Relaxed structures from a DFT study of the aqueous cleavage of the In-P bond of In(OH)2(H2O)-PH2 (a cluster model of InP) by HBr; 3 further explicit waters, its parts already together

They can include metastable forms and fragments. Learned potentials proposed many of the starting structures.

The reactants' complex (1 Br, 13 H, 1 In, 6 O and 1 P atoms, singlet), relaxed in B3LYP-D4 in a continuum of water:
22
pbc="F F F"
O 0.18 -2.328 -1.117
In 1.022 -0.664 0.359
O 1.245 1.406 1.461
O 0.428 0.704 -1.336
P 3.42 -1.35 0.353
Br -2.148 -0.738 -2.827
O -0.737 -0.891 1.434
O -0.79 2.606 0.152
O -2.618 0.639 0.295
H 0.848 -2.64 -1.749
H 1.151 1.312 2.422
H 0.037 1.541 -0.973
H -0.293 0.311 -1.887
H 3.102 -2.736 0.409
H 3.538 -1.216 1.765
H -1.024 -1.817 1.399
H -0.566 -1.99 -1.673
H -2.646 0.297 -0.622
H -1.108 3.507 -0.005
H -1.588 2.013 0.224
H -1.958 0.039 0.748
H 0.505 1.996 1.168

The products' complex (1 Br, 13 H, 1 In, 6 O and 1 P atoms, singlet), relaxed in B3LYP-D4 in a continuum of water:
22
pbc="F F F"
O -0.273 1.756 -0.984
In 0.391 -0.195 -1.201
O -1.782 -0.718 -1.943
O 2.376 0.487 -0.301
P -3.133 -0.081 1.039
Br 1.403 -0.92 -3.438
O 1.355 2.708 0.885
O 0.244 -1.623 0.296
O 2.688 -1.663 1.33
H 2.665 -0.214 0.34
H -1.901 -1.654 -2.176
H 2.192 1.307 0.23
H -1.239 1.776 -0.909
H -4.354 0.447 1.528
H -2.291 0.812 1.747
H 1.765 -1.833 0.986
H 0.641 2.493 0.219
H 1.729 3.555 0.6
H -0.294 -2.374 0.004
H -3.044 -1.14 1.978
H 3.241 -2.358 0.943
H -2.378 -0.568 -1.173

An intermediate (1 Br, 13 H, 1 In, 6 O and 1 P atoms, singlet), relaxed in B3LYP-D4 in a continuum of water:
22
pbc="F F F"
O -1.186 -0.425 1.512
In -0.071 1.516 1.607
O -2.149 -0.235 -0.97
O 1.514 0.651 0.531
P -1.58 3.335 0.783
Br 0.711 1.4 4.071
O 0.451 -0.029 -1.805
O 1.009 -1.964 1.162
O 0.621 -2.757 -1.501
H -1.646 -0.431 0.623
H -2.527 -1.042 -1.351
H 2.32 1.188 0.569
H 0.897 -2.371 0.272
H -1.037 3.274 -0.531
H -0.696 4.364 1.211
H -1.255 -0.144 -1.386
H 0.926 0.302 -0.986
H 0.749 0.523 -2.542
H -0.489 -1.138 1.445
H 1.413 -1.084 0.965
H 1.41 -3.128 -1.922
H 0.615 -1.804 -1.756
